Relaxed structures from a DFT study of these cases:
- (cyclopentadienyl)tris(dimethylamido)hafnium adsorbed on a full inhibitor layer of trimethoxy(phenyl)silane (bound by SiPh(OMe)3 + H* → SiC8H11O2* + CH4O; 2.1 per nm²) on amorphous SiO2 with 4.1 OH per nm²
- the reaction O-H* + HfCp(NMe2)3 → O-Hf(C5H5)(NMe2)2* + HNMe2 (HfCp(NMe2)3 = (cyclopentadienyl)tris(dimethylamido)hafnium) at a full inhibitor layer of trimethoxy(phenyl)silane (bound by SiPh(OMe)3 + H* → SiC8H11O2* + CH4O; 2.1 per nm²) on amorphous SiO2 with 4.1 OH per nm²
- the reaction O-[C8H11O2Si]* + HfCp(NMe2)3 → O-Hf(C5H5)(NMe2)2* + [C8H11O2Si]NMe2 (HfCp(NMe2)3 = (cyclopentadienyl)tris(dimethylamido)hafnium) at a full inhibitor layer of trimethoxy(phenyl)silane (bound by SiPh(OMe)3 + H* → SiC8H11O2* + CH4O; 2.1 per nm²) on amorphous SiO2 with 4.1 OH per nm²
- (cyclopentadienyl)tris(dimethylamido)hafnium adsorbed on a full inhibitor layer of trimethoxy(phenyl)silane (bound by SiPh(OMe)3 + H* → SiC8H11O2* + CH4O; 2.1 per nm²), less one molecule per cell, on amorphous SiO2 with 4.1 OH per nm²
- the reaction O-H* + HfCp(NMe2)3 → O-Hf(C5H5)(NMe2)2* + HNMe2 (HfCp(NMe2)3 = (cyclopentadienyl)tris(dimethylamido)hafnium) at a full inhibitor layer of trimethoxy(phenyl)silane (bound by SiPh(OMe)3 + H* → SiC8H11O2* + CH4O; 2.1 per nm²), less one molecule per cell, on amorphous SiO2 with 4.1 OH per nm²
- the reaction O-[C8H11O2Si]* + HfCp(NMe2)3 → O-Hf(C5H5)(NMe2)2* + [C8H11O2Si]NMe2 (HfCp(NMe2)3 = (cyclopentadienyl)tris(dimethylamido)hafnium) at a full inhibitor layer of trimethoxy(phenyl)silane (bound by SiPh(OMe)3 + H* → SiC8H11O2* + CH4O; 2.1 per nm²), less one molecule per cell, on amorphous SiO2 with 4.1 OH per nm²

They can include metastable forms and reference structures, such as a clean host or a free molecule. Learned potentials proposed many of the starting structures, and made any amorphous part.

A slab (C35H65HfN3O66Si32), relaxed in r2SCAN+rVV10 with the first 34 atoms held:
202
Lattice="12.0481 0 0 -0.1842 12.0409 0 0 0 32.5" pbc="T T F"
H 6.495 8.504 6
H 1.397 2.37 6.221
H 5.891 4.253 6.189
H 11.44 11.547 6.236
O 0.269 11.591 6.618
O 0.771 2.226 6.933
O 8.161 3.645 7.092
H 10.633 4.226 7.212
Si 6.606 3.958 7.436
Si 6.571 8.685 7.449
Si 0.771 0.764 7.654
O 7.192 10.182 7.744
H 2.94 4.14 7.884
Si 9.444 3.98 8.027
O 5.941 2.668 8.148
O 7.549 7.546 8.092
O 5.076 8.57 8.086
O 2.237 0.405 8.21
O 6.488 5.182 8.481
O 9.145 0.083 8.704
O 11.695 0.874 8.784
O 9.067 5.368 8.81
O 3.884 10.753 8.875
O 9.703 2.679 8.951
Si 7.654 6.183 8.968
Si 7.948 10.878 9.001
Si 3.326 0.06 9.347
Si 10.2 1.178 9.301
Si 4.285 9.267 9.312
O 8.806 9.659 9.647
O 2.968 8.441 9.835
O 6.863 11.426 10.101
O 5.329 9.28 10.562
O 2.308 11.819 10.685
Si 3.018 4.296 9.331
O 3.027 5.892 9.462
O 4.476 1.162 9.663
Si 5.37 2.513 9.668
O 4.385 3.741 9.993
O 1.804 3.6 10.155
O 7.308 6.469 10.515
Si 2.851 7.021 10.573
O 6.552 2.635 10.792
O 10.331 1.075 10.903
Si 9.189 9.482 11.219
O 1.403 6.784 11.263
O 10.666 10.033 11.477
O 11.743 3.232 11.564
O 4.133 7.033 11.582
Si 1.311 3.311 11.674
O 9.007 7.972 11.74
Si 7.083 11.486 11.707
Si 10.484 2.302 11.949
O 9.065 3.144 11.871
Si 4.971 8.401 11.919
O 7.945 0.856 12.043
Si 7.59 2.422 12.023
Si 7.664 7.085 11.96
Si 2.006 0.294 12.135
O 8.15 10.35 12.109
O 1.995 1.931 12.223
O 0.304 11.86 12.33
O 6.406 7.965 12.52
O 1.691 4.584 12.639
Si 1.144 6.128 12.73
O 5.831 11.332 12.714
Si 11.426 10.624 12.776
O 3.987 9.258 12.863
O 7.966 5.935 13.028
O 11.671 6.135 13.296
O 0.303 9.398 13.266
O 2.728 11.606 13.264
O 10.767 1.786 13.442
O 7.057 2.779 13.51
H 9.308 3.87 13.637
O 1.904 7.181 13.719
H 4.431 5.817 13.85
O 10.357 11.227 13.853
Si 3.358 10.27 13.959
Si 1.127 8.496 14.335
H 7.89 10.255 14.298
Si 5.925 11.32 14.373
Si 10.269 0.673 14.51
O 9.281 4.247 14.525
Si 8.549 5.69 14.523
O 8.709 0.983 14.764
O 6.163 0.788 14.917
Si 7.356 1.886 14.876
H 4.824 4.465 14.936
C 4.299 5.425 14.859
Si 11.272 6.516 14.857
O 9.683 6.8 14.895
O 2.284 9.476 14.88
O 7.126 10.366 14.873
O 4.537 10.729 14.946
H 1.581 3.469 15.037
H 3.239 5.259 15.05
O 0.008 7.876 15.315
O 7.381 5.791 15.598
H 9.827 9.403 15.746
O 11.737 5.328 15.821
O 4.782 6.377 15.814
H 1.671 12.031 15.782
O 11.084 0.79 15.883
C 1.804 3.109 16.046
H 2.813 2.694 16.055
O 7.404 2.696 16.235
H 1.092 2.33 16.317
H 6.893 3.465 16.574
Si 6.157 6.075 16.622
H 5.344 8.928 16.687
C 10.019 9.651 16.791
C 1.873 11.872 16.848
O 11.23 10.398 16.893
O 1.763 4.183 16.986
H 2.05 10.81 17.017
H 2.948 0.398 17.114
H 9.597 3.515 17.216
H 9.162 10.2 17.193
Si 11.297 11.985 17.243
Si 0.387 5.003 17.272
H 2.8 6.756 17.26
H 8.712 1.017 17.413
O 6.064 4.618 17.387
H 10.134 8.724 17.354
H 4.758 3.035 17.466
C 6.024 8.76 17.515
O 0.97 0.289 17.647
H 3.981 4.622 17.649
H 9.664 5.217 17.711
C 6.536 7.477 17.746
C 4.859 4.03 17.907
C 2.062 7.207 17.917
C 9.97 4.198 17.98
O 11.386 4.087 18.1
C 0.838 6.565 18.148
H 5.988 10.816 18.138
H 3.313 8.897 18.348
C 6.387 9.825 18.331
C 9.088 0.907 18.422
C 2.354 8.422 18.525
C 10.391 0.446 18.641
H 4.771 0.771 18.834
C 7.419 7.293 18.819
H 9.526 3.936 18.942
H 3.292 1.724 19.021
H 4.93 3.935 18.991
H 7.816 6.303 19.028
C -0.086 7.186 18.998
H 11.011 6.703 19.208
H 7.268 1.648 19.291
C 1.415 9.033 19.35
C 7.272 9.628 19.385
H 3.306 0.015 19.477
C 3.899 0.945 19.487
C 8.268 1.271 19.484
C 0.193 8.413 19.586
C 7.787 8.358 19.63
H 1.273 2.331 19.732
H 1.636 9.992 19.804
H 4.975 6.124 19.932
C 10.846 0.344 19.961
H 1.908 4.925 19.976
H 7.569 10.465 20.008
H 11.859 0.001 20.153
H 6.654 4.302 20.24
H 11.505 8.888 20.226
H 8.471 8.2 20.456
H 6.017 0.07 20.749
C 1.386 2.874 20.659
C 8.74 1.168 20.788
N 4.307 1.315 20.824
C 1.702 4.242 20.787
C 10.03 0.706 21.026
C 4.643 5.927 20.963
H 3.595 6.213 21.033
C 6.251 4.194 21.26
N 4.84 4.543 21.336
C 5.138 0.264 21.382
H 4.408 11.35 21.457
H 8.106 1.453 21.619
H 6.413 3.156 21.567
H 5.225 6.602 21.609
Hf 3.638 2.972 21.863
H 6.858 4.834 21.919
H 10.401 0.639 22.042
C 1.21 2.345 21.961
H 0.971 1.318 22.199
C 1.712 4.565 22.167
H 5.492 0.534 22.378
H 1.929 5.534 22.593
C 1.397 3.393 22.894
N 4.359 2.556 23.72
H 3.177 0.815 23.76
H 1.336 3.308 23.968
H 5.583 4.222 24.041
C 3.809 1.416 24.422
C 5.194 3.36 24.583
H 4.603 0.751 24.795
H 6.047 2.78 24.968
H 3.199 1.715 25.289
H 4.638 3.731 25.459

A slab (C35H65HfN3O66Si32), relaxed in r2SCAN+rVV10 with the first 34 atoms held:
202
Lattice="12.0481 0 0 -0.1842 12.0409 0 0 0 32.5" pbc="T T F"
H 6.495 8.504 6
H 1.397 2.37 6.221
H 5.891 4.253 6.189
H 11.44 11.547 6.236
O 0.269 11.591 6.618
O 0.771 2.226 6.933
O 8.161 3.645 7.092
H 10.633 4.226 7.212
Si 6.606 3.958 7.436
Si 6.571 8.685 7.449
Si 0.771 0.764 7.654
O 7.192 10.182 7.744
H 2.94 4.14 7.884
Si 9.444 3.98 8.027
O 5.941 2.668 8.148
O 7.549 7.546 8.092
O 5.076 8.57 8.086
O 2.237 0.405 8.21
O 6.488 5.182 8.481
O 9.145 0.083 8.704
O 11.695 0.874 8.784
O 9.067 5.368 8.81
O 3.884 10.753 8.875
O 9.703 2.679 8.951
Si 7.654 6.183 8.968
Si 7.948 10.878 9.001
Si 3.326 0.06 9.347
Si 10.2 1.178 9.301
Si 4.285 9.267 9.312
O 8.806 9.659 9.647
O 2.968 8.441 9.835
O 6.863 11.426 10.101
O 5.329 9.28 10.562
O 2.308 11.819 10.685
Si 3.015 4.298 9.331
O 3.023 5.893 9.462
O 4.474 1.163 9.663
Si 5.366 2.515 9.665
O 4.381 3.742 9.993
O 1.802 3.605 10.159
O 7.311 6.462 10.52
Si 2.853 7.023 10.574
O 6.551 2.643 10.784
O 10.335 1.075 10.904
Si 9.196 9.477 11.216
O 1.41 6.789 11.274
O 10.685 10.008 11.462
O 11.739 3.235 11.564
O 4.135 7.035 11.582
Si 1.307 3.313 11.676
O 9.009 7.967 11.735
Si 7.097 11.479 11.708
Si 10.484 2.303 11.947
O 9.065 3.146 11.865
Si 4.97 8.404 11.92
O 7.947 0.859 12.023
Si 7.59 2.422 12.008
Si 7.662 7.09 11.965
Si 2.007 0.294 12.135
O 8.172 10.356 12.101
O 1.988 1.931 12.222
O 0.309 11.846 12.325
O 6.404 7.971 12.519
O 1.676 4.582 12.65
Si 1.148 6.131 12.738
O 5.856 11.325 12.733
Si 11.432 10.608 12.762
O 3.975 9.262 12.854
O 7.957 5.956 13.052
O 11.671 6.175 13.296
O 0.308 9.386 13.272
O 2.728 11.615 13.273
O 10.766 1.786 13.442
O 7.057 2.776 13.495
H 9.29 3.892 13.574
H 4.381 5.64 13.646
O 1.919 7.173 13.733
O 10.357 11.221 13.824
Si 3.359 10.276 13.956
Si 1.139 8.489 14.338
Si 5.935 11.323 14.39
Si 10.255 0.656 14.483
O 9.32 4.252 14.471
Si 8.564 5.682 14.533
O 8.684 0.94 14.718
H 4.99 4.337 14.687
C 4.353 5.228 14.655
H 8.019 10.484 14.702
O 6.147 0.801 14.919
Si 7.356 1.88 14.859
H 3.331 4.941 14.905
Si 11.281 6.521 14.866
O 9.692 6.792 14.933
O 2.285 9.484 14.886
O 4.545 10.717 14.941
O 7.098 10.36 14.951
H 1.24 2.868 15.076
O 0.027 7.878 15.343
O 7.414 5.733 15.635
O 4.788 6.229 15.583
O 11.76 5.304 15.785
O 11.033 0.77 15.886
H 2.77 2.413 15.869
C 1.74 2.731 16.042
O 7.458 2.714 16.198
H 5.341 8.831 16.344
H 1.358 11.563 16.296
Si 6.087 5.983 16.524
H 1.21 1.961 16.604
H 6.83 3.362 16.588
O 10.121 10.52 16.72
O 1.774 3.952 16.778
H 9.635 3.444 17.034
H 8.934 8.893 17.107
Si 0.449 4.811 17.158
H 2.924 6.482 17.178
O 5.974 4.557 17.341
C 5.816 8.681 17.305
H 1.039 10.096 17.257
C 1.213 11.173 17.309
Si 10.706 11.939 17.276
H 7.988 0.158 17.424
H 10.633 8.729 17.621
C 9.783 9.412 17.555
H 3.955 4.129 17.684
H 9.739 5.093 17.683
C 6.255 7.406 17.674
C 10.016 4.046 17.857
H 5.635 10.747 17.854
H 2.123 11.355 17.885
O 11.435 3.893 17.976
C 2.265 6.848 17.96
O 0.131 11.831 17.962
C 4.889 4.252 18.234
C 1.017 6.247 18.168
C 5.976 9.764 18.161
C 8.386 0.604 18.33
C 9.77 0.63 18.543
H 3.657 8.353 18.594
H 9.501 9.739 18.56
H 5.136 3.327 18.754
H 9.561 3.71 18.789
C 2.682 7.91 18.753
C 6.855 7.241 18.93
H 4.769 5.051 18.969
H 6.439 1.123 19.079
H 1.527 1.523 19.114
H 7.204 6.259 19.237
C 0.188 6.766 19.171
C 7.509 1.139 19.266
H 11.267 6.313 19.356
C 6.566 9.584 19.407
C 10.248 1.185 19.736
C 2.233 1.947 19.814
H 1.723 4.116 19.809
C 7.004 8.32 19.792
C 1.85 8.402 19.752
H 11.314 1.209 19.935
C 0.596 7.84 19.954
H 6.698 10.431 20.071
C 2.327 3.306 20.185
C 8.002 1.689 20.443
H 2.184 9.223 20.375
H 3.396 0.166 20.502
C 3.216 1.23 20.547
H 1.105 11.326 20.487
C 9.373 1.704 20.682
H 11.711 4.034 20.662
H -0.058 8.228 20.728
H 7.465 8.179 20.763
H 11.482 10.952 20.889
C 3.362 3.432 21.146
H 7.317 2.105 21.173
C 0.419 11.19 21.32
C 3.92 2.149 21.361
H 9.77 2.123 21.6
H 3.667 4.351 21.625
C 11.544 4.384 21.682
H 11.882 5.431 21.743
H 10.454 4.391 21.846
H 0.738 10.309 21.9
H 4.713 1.906 22.053
N 0.545 0.326 22.152
Hf 1.568 2.087 22.284
H 10.57 0.014 22.704
N 0.166 3.548 22.659
C 11.557 0.168 23.162
H 11.494 1.048 23.809
H 11.576 11.339 23.806
C 11.808 3.936 23.997
N 2.384 1.856 24.135
H 10.722 3.814 24.138
H 2.919 3.891 24.125
H -0.013 4.996 24.197
H 1.882 11.853 24.444
H 4.19 2.807 24.728
C 3.102 2.978 24.702
H 0.269 3.333 24.75
C 2.599 0.648 24.898
H 3.667 0.383 24.951
H 2.778 3.182 25.733
H 2.246 0.759 25.934

A slab (C35H65HfN3O66Si32), relaxed in r2SCAN+rVV10 with the first 34 atoms held:
202
Lattice="12.0481 0 0 -0.1842 12.0409 0 0 0 32.5" pbc="T T F"
H 6.495 8.504 6
H 1.397 2.37 6.221
H 5.891 4.253 6.189
H 11.44 11.547 6.236
O 0.269 11.591 6.618
O 0.771 2.226 6.933
O 8.161 3.645 7.092
H 10.633 4.226 7.212
Si 6.606 3.958 7.436
Si 6.571 8.685 7.449
Si 0.771 0.764 7.654
O 7.192 10.182 7.744
H 2.94 4.14 7.884
Si 9.444 3.98 8.027
O 5.941 2.668 8.148
O 7.549 7.546 8.092
O 5.076 8.57 8.086
O 2.237 0.405 8.21
O 6.488 5.182 8.481
O 9.145 0.083 8.704
O 11.695 0.874 8.784
O 9.067 5.368 8.81
O 3.884 10.753 8.875
O 9.703 2.679 8.951
Si 7.654 6.183 8.968
Si 7.948 10.878 9.001
Si 3.326 0.06 9.347
Si 10.2 1.178 9.301
Si 4.285 9.267 9.312
O 8.806 9.659 9.647
O 2.968 8.441 9.835
O 6.863 11.426 10.101
O 5.329 9.28 10.562
O 2.308 11.819 10.685
Si 3.016 4.297 9.332
O 3.023 5.893 9.459
O 4.475 1.163 9.664
Si 5.368 2.514 9.668
O 4.383 3.742 9.995
O 1.803 3.605 10.162
O 7.307 6.466 10.518
Si 2.854 7.022 10.571
O 6.553 2.638 10.789
O 10.334 1.071 10.904
Si 9.194 9.474 11.217
O 1.412 6.787 11.273
O 10.681 10.01 11.464
O 11.74 3.226 11.568
O 4.137 7.033 11.578
Si 1.308 3.311 11.68
O 9.008 7.963 11.738
Si 7.094 11.476 11.708
O 9.068 3.14 11.87
Si 4.969 8.404 11.918
O 7.948 0.853 12.032
Si 10.485 2.295 11.953
Si 7.592 2.417 12.015
Si 7.657 7.089 11.964
Si 2.008 0.294 12.136
O 8.167 10.352 12.102
O 1.994 1.93 12.225
O 0.307 11.852 12.325
O 6.403 7.975 12.52
O 1.672 4.581 12.652
Si 1.143 6.13 12.736
O 5.85 11.321 12.728
O 3.97 9.26 12.849
Si 11.433 10.61 12.761
O 7.937 5.946 13.046
O 11.663 6.18 13.282
O 0.32 9.391 13.257
O 2.729 11.613 13.275
O 10.769 1.779 13.448
O 7.062 2.771 13.504
H 9.295 3.897 13.565
H 4.261 5.769 13.674
O 1.912 7.169 13.734
O 10.359 11.216 13.831
Si 3.361 10.271 13.955
Si 1.137 8.49 14.329
Si 5.939 11.314 14.385
Si 10.265 0.651 14.499
O 9.321 4.257 14.463
Si 8.554 5.681 14.525
H 5.103 4.48 14.554
C 4.378 5.297 14.648
O 8.697 0.946 14.745
H 8.021 10.458 14.657
Si 11.261 6.538 14.847
O 6.157 0.789 14.919
Si 7.359 1.875 14.868
O 9.672 6.81 14.904
O 2.29 9.475 14.882
O 7.107 10.35 14.933
O 4.55 10.707 14.939
H 3.42 4.89 14.977
H 1.059 2.739 15.194
O 0.011 7.892 15.326
O 7.415 5.718 15.637
O 4.81 6.289 15.591
H 2.74 2.476 15.727
O 11.723 5.326 15.779
O 11.063 0.762 15.892
C 1.729 2.72 16.06
O 7.441 2.711 16.21
H 1.402 11.569 16.203
H 5.421 8.872 16.411
Si 6.098 5.997 16.536
H 6.805 3.359 16.586
O 1.774 3.991 16.706
O 10.225 10.496 16.739
H 1.381 1.956 16.759
H 9.688 3.489 16.944
Si 0.453 4.837 17.128
H 2.901 6.55 17.089
H 9.107 8.825 17.137
H 1.116 10.091 17.16
C 1.302 11.165 17.216
O 5.945 4.564 17.334
Si 10.808 11.921 17.283
C 5.915 8.695 17.358
H 8.108 0.292 17.454
C 9.932 9.382 17.583
H 3.911 4.234 17.706
C 6.321 7.4 17.701
H 10.809 8.735 17.66
H 2.241 11.33 17.748
C 10.034 3.998 17.842
H 9.707 5.045 17.802
C 2.266 6.887 17.903
H 5.824 10.759 17.935
O 0.255 11.823 17.925
O 11.458 3.904 17.958
C 1.034 6.264 18.143
C 4.861 4.293 18.24
C 6.135 9.76 18.222
C 8.53 0.657 18.385
H 3.656 8.402 18.516
C 9.913 0.594 18.594
H 9.633 9.708 18.585
H 5.065 3.341 18.729
H 9.595 3.522 18.719
C 2.695 7.938 18.704
C 6.949 7.201 18.938
H 4.799 5.075 19.001
H 6.615 1.236 19.168
H 7.272 6.204 19.225
C 0.237 6.745 19.188
H 0.988 3.06 19.306
C 7.684 1.181 19.354
H 11.326 6.279 19.393
C 6.757 9.547 19.447
H 2.14 0.696 19.589
C 1.896 8.391 19.748
C 10.424 1.049 19.817
C 7.161 8.264 19.807
C 1.871 2.868 19.897
H 11.49 0.998 20.011
C 2.488 1.609 20.049
C 0.661 7.802 19.986
H 6.939 10.382 20.115
H 2.241 9.203 20.376
C 8.209 1.637 20.558
H 11.767 4.248 20.621
C 2.589 3.808 20.678
C 9.579 1.564 20.793
H 2.357 4.86 20.772
H 7.645 8.095 20.763
H 0.033 8.16 20.795
C 3.586 1.758 20.929
H 0.353 10.795 21.05
H 4.248 0.973 21.269
H 7.549 2.049 21.315
C 3.652 3.121 21.316
H 2.044 11.274 21.281
H 10.308 4.285 21.612
C 11.401 4.423 21.632
H 10.001 1.914 21.728
C 1.091 11.14 21.793
H 11.585 5.479 21.887
H 4.379 3.556 21.988
N 0.861 0.321 22.44
Hf 1.565 2.237 22.358
H 1.219 10.327 22.526
N -0.019 3.535 22.588
H 10.715 11.721 22.677
C 11.74 0.078 23.267
H 11.398 0.997 23.75
H 10.366 3.475 23.906
C 11.436 3.743 23.898
H 2.541 4.444 23.997
H 11.777 11.388 24.061
N 2.378 2.358 24.222
H 11.499 4.801 24.2
H 11.942 3.147 24.659
C 2.831 3.65 24.694
H 2.38 0.34 24.765
H 3.926 3.689 24.812
C 2.741 1.3 25.136
H 3.833 1.227 25.271
H 2.39 3.899 25.672
H 2.308 1.468 26.135

A slab (C24H42O66Si32), relaxed in r2SCAN+rVV10 with the first 34 atoms held:
164
Lattice="12.0481 0 0 -0.1842 12.0409 0 0 0 30" pbc="T T F"
H 6.495 8.504 6
H 1.397 2.37 6.221
H 5.891 4.253 6.189
H 11.44 11.547 6.236
O 0.269 11.591 6.618
O 0.771 2.226 6.933
O 8.161 3.645 7.092
H 10.633 4.226 7.212
Si 6.606 3.958 7.436
Si 6.571 8.685 7.449
Si 0.771 0.764 7.654
O 7.192 10.182 7.744
H 2.94 4.14 7.884
Si 9.444 3.98 8.027
O 5.941 2.668 8.148
O 7.549 7.546 8.092
O 5.076 8.57 8.086
O 2.237 0.405 8.21
O 6.488 5.182 8.481
O 9.145 0.083 8.704
O 11.695 0.874 8.784
O 9.067 5.368 8.81
O 3.884 10.753 8.875
O 9.703 2.679 8.951
Si 7.654 6.183 8.968
Si 7.948 10.878 9.001
Si 3.326 0.06 9.346
Si 10.2 1.178 9.301
Si 4.285 9.267 9.312
O 8.806 9.659 9.647
O 2.968 8.441 9.835
O 6.863 11.426 10.101
O 5.329 9.28 10.562
O 2.308 11.819 10.685
Si 3.016 4.297 9.331
O 3.022 5.893 9.462
O 4.474 1.163 9.663
Si 5.367 2.514 9.667
O 4.383 3.743 9.993
O 1.804 3.603 10.158
O 7.313 6.461 10.52
Si 2.851 7.022 10.574
O 6.551 2.637 10.788
O 10.333 1.076 10.903
Si 9.196 9.477 11.216
O 1.406 6.787 11.272
O 10.682 10.014 11.463
O 11.739 3.237 11.56
O 4.133 7.034 11.582
Si 1.307 3.313 11.676
O 9.011 7.967 11.735
Si 7.094 11.479 11.708
Si 10.483 2.306 11.945
O 9.063 3.146 11.865
Si 4.972 8.402 11.919
O 7.947 0.856 12.034
Si 7.589 2.42 12.015
Si 7.665 7.089 11.964
Si 2.006 0.294 12.135
O 8.167 10.353 12.102
O 1.988 1.931 12.222
O 0.308 11.85 12.327
O 6.405 7.968 12.518
O 1.678 4.582 12.648
Si 1.145 6.129 12.738
O 5.851 11.323 12.728
Si 11.427 10.614 12.765
O 3.979 9.261 12.855
O 7.966 5.955 13.05
O 11.673 6.162 13.307
O 0.302 9.392 13.274
O 2.729 11.614 13.271
O 10.768 1.791 13.439
O 7.058 2.776 13.502
H 9.29 3.885 13.582
H 4.35 5.674 13.652
O 1.914 7.177 13.728
O 10.346 11.229 13.82
Si 3.361 10.275 13.955
Si 1.134 8.492 14.335
Si 5.938 11.318 14.385
Si 10.265 0.666 14.489
O 9.313 4.245 14.478
Si 8.565 5.68 14.534
H 8.008 10.428 14.599
O 8.701 0.966 14.748
H 4.961 4.387 14.709
C 4.333 5.283 14.669
O 6.159 0.792 14.918
Si 7.357 1.884 14.869
H 3.312 5.011 14.94
Si 11.287 6.516 14.878
O 9.696 6.783 14.941
O 2.287 9.481 14.881
O 7.109 10.357 14.933
O 4.547 10.717 14.941
H 1.162 2.96 15.099
O 0.025 7.881 15.341
O 7.406 5.736 15.626
O 4.791 6.298 15.572
H 2.762 2.534 15.749
O 11.775 5.311 15.808
O 11.082 0.781 15.868
C 1.735 2.794 16.016
O 7.424 2.718 16.213
H 1.469 11.722 16.204
H 5.288 8.879 16.435
Si 6.085 6.026 16.513
H 1.282 1.975 16.573
H 6.798 3.381 16.575
O 10.29 10.509 16.725
O 1.773 3.973 16.82
H 9.657 3.513 16.941
H 2.726 6.726 17.015
H 9.151 8.846 17.089
Si 0.438 4.82 17.2
H 1.257 10.233 17.156
C 1.376 11.315 17.217
O 5.939 4.6 17.327
Si 10.839 11.948 17.263
H 8.123 0.177 17.44
C 5.823 8.713 17.361
C 9.962 9.402 17.563
H 3.91 4.256 17.696
C 6.297 7.434 17.671
H 10.831 8.751 17.676
C 9.996 4.034 17.834
H 9.7 5.088 17.763
H 2.291 11.54 17.766
C 2.104 7.027 17.854
O 0.282 11.904 17.91
O 11.412 3.899 17.991
H 5.673 10.765 17.965
C 4.856 4.343 18.233
C 0.974 6.273 18.203
C 6.036 9.777 18.228
H 3.326 8.733 18.294
C 8.532 0.6 18.353
H 9.627 9.735 18.55
C 9.916 0.614 18.554
C 2.446 8.165 18.572
H 5.076 3.407 18.747
H 9.518 3.592 18.708
C 6.985 7.248 18.878
H 4.78 5.146 18.969
H 6.598 1.117 19.125
H 7.362 6.263 19.138
C 7.667 1.123 19.306
C 0.204 6.696 19.292
C 6.714 9.576 19.425
H 11.382 6.117 19.588
C 1.658 8.579 19.642
C 10.412 1.147 19.75
C 7.187 8.309 19.751
H 11.483 1.17 19.919
C 0.538 7.842 20.005
H 6.887 10.41 20.096
H 1.919 9.478 20.19
C 8.175 1.648 20.488
C 9.549 1.655 20.712
H 7.717 8.152 20.683
H -0.075 8.161 20.84
H 7.502 2.052 21.236
H 9.945 2.065 21.633

A slab (C24H42O66Si32), relaxed in r2SCAN+rVV10 with the first 34 atoms held:
164
Lattice="12.0481 0 0 -0.1842 12.0409 0 0 0 30" pbc="T T F"
H 6.495 8.504 6
H 1.397 2.37 6.221
H 5.891 4.253 6.189
H 11.44 11.547 6.236
O 0.269 11.591 6.618
O 0.771 2.226 6.933
O 8.161 3.645 7.092
H 10.633 4.226 7.212
Si 6.606 3.958 7.436
Si 6.571 8.685 7.449
Si 0.771 0.764 7.654
O 7.192 10.182 7.744
H 2.94 4.14 7.884
Si 9.444 3.98 8.027
O 5.941 2.668 8.148
O 7.549 7.546 8.092
O 5.076 8.57 8.086
O 2.237 0.405 8.21
O 6.488 5.182 8.481
O 9.145 0.083 8.704
O 11.695 0.874 8.784
O 9.067 5.368 8.81
O 3.884 10.753 8.875
O 9.703 2.679 8.951
Si 7.654 6.183 8.968
Si 7.948 10.878 9.001
Si 3.326 0.06 9.346
Si 10.2 1.178 9.301
Si 4.285 9.267 9.312
O 8.806 9.659 9.647
O 2.968 8.441 9.835
O 6.863 11.426 10.101
O 5.329 9.28 10.562
O 2.308 11.819 10.685
Si 3.023 4.297 9.33
O 3.026 5.892 9.461
O 4.474 1.163 9.661
Si 5.369 2.512 9.666
O 4.39 3.744 9.993
O 1.81 3.594 10.147
O 7.317 6.454 10.524
Si 2.848 7.021 10.573
O 6.556 2.619 10.783
O 10.334 1.092 10.904
Si 9.187 9.475 11.219
O 1.398 6.781 11.264
O 11.739 3.265 11.541
O 10.662 10.024 11.492
O 4.128 7.032 11.584
Si 1.31 3.317 11.664
O 9.003 7.965 11.742
Si 7.086 11.488 11.705
Si 10.48 2.337 11.93
O 9.053 3.162 11.865
Si 4.965 8.401 11.918
Si 7.59 2.42 12.018
Si 7.659 7.081 11.97
Si 1.996 0.292 12.133
O 7.956 0.853 12.055
O 8.144 10.342 12.105
O 1.972 1.928 12.216
O 0.3 11.843 12.335
O 6.4 7.965 12.519
O 1.712 4.581 12.631
Si 1.161 6.124 12.736
O 5.828 11.33 12.701
Si 11.399 10.633 12.798
O 3.975 9.262 12.853
O 7.956 5.957 13.071
O 11.703 6.094 13.339
O 0.237 9.4 13.343
O 2.722 11.613 13.265
O 10.769 1.837 13.425
O 7.034 2.777 13.493
O 1.914 7.204 13.702
H 9.294 3.855 13.761
O 10.313 11.278 13.835
H 4.927 5.622 13.916
Si 3.355 10.277 13.952
H 7.867 10.184 14.192
Si 1.125 8.493 14.357
Si 5.943 11.298 14.359
Si 10.276 0.73 14.5
O 9.152 4.231 14.638
Si 8.533 5.731 14.573
O 8.74 1.101 14.826
H 3.393 5.373 14.785
O 7.159 10.347 14.824
O 6.202 0.753 14.917
Si 7.325 1.913 14.876
C 4.475 5.388 14.883
Si 11.302 6.473 14.9
O 9.721 6.792 14.895
O 2.281 9.488 14.881
O 4.544 10.728 14.928
H 2.08 3.338 14.954
H 4.813 4.397 15.204
O 0.06 7.819 15.364
O 7.409 5.896 15.686
H 9.944 9.416 15.701
O 11.178 0.83 15.819
O 4.811 6.395 15.842
O 11.702 5.27 15.877
H 2.183 0.165 15.979
C 2.121 3.144 16.029
O 7.071 2.731 16.221
H 1.325 2.448 16.301
H 3.086 2.694 16.269
H 7.247 3.661 16.39
H 4.914 8.923 16.548
Si 6.188 6.274 16.697
C 10.062 9.714 16.742
O 2.009 4.367 16.758
O 11.277 10.448 16.899
H 9.188 10.296 17.05
C 1.971 11.901 17.031
H 2.018 10.813 17.087
Si 11.518 0.004 17.2
Si 0.566 4.976 17.208
H 9.361 2.041 17.311
C 5.676 8.98 17.314
H 2.892 6.863 17.392
H 10.121 8.816 17.358
H 3.021 0.29 17.536
C 6.438 7.847 17.614
O 0.984 0.351 17.674
O 6.213 4.963 17.671
H 5.312 11.058 17.711
H 4.158 4.706 17.956
C 2.091 7.249 18.016
C 5.898 10.183 17.973
O 11.719 3.916 18.057
C 0.897 6.529 18.147
C 9.413 1.567 18.282
C 10.35 0.556 18.517
C 5.111 4.52 18.46
H 5.225 3.446 18.613
C 7.415 7.944 18.615
H 3.192 9.008 18.56
C 2.259 8.467 18.665
H 8.012 7.075 18.874
C 11.929 7.064 18.949
C 6.882 10.269 18.951
H 0.821 2.54 19.104
H 7.84 2.783 19.083
H 10.998 6.517 19.071
C 8.558 1.998 19.291
C 0.151 3.382 19.292
C 7.634 9.145 19.278
H 5.112 5.026 19.429
C 1.232 8.991 19.444
H 7.073 11.211 19.453
C 0.044 8.286 19.589
C 10.221 12.024 19.794
H 11.339 3.026 19.86
H 0.675 4.144 19.878
H 1.361 9.95 19.934
H 8.4 9.214 20.042
H 10.942 11.237 19.999
H 11.29 8.688 20.198
C 8.637 1.427 20.556
C 9.561 0.417 20.808
H 7.979 1.768 21.347
H 9.439 12.013 21.795
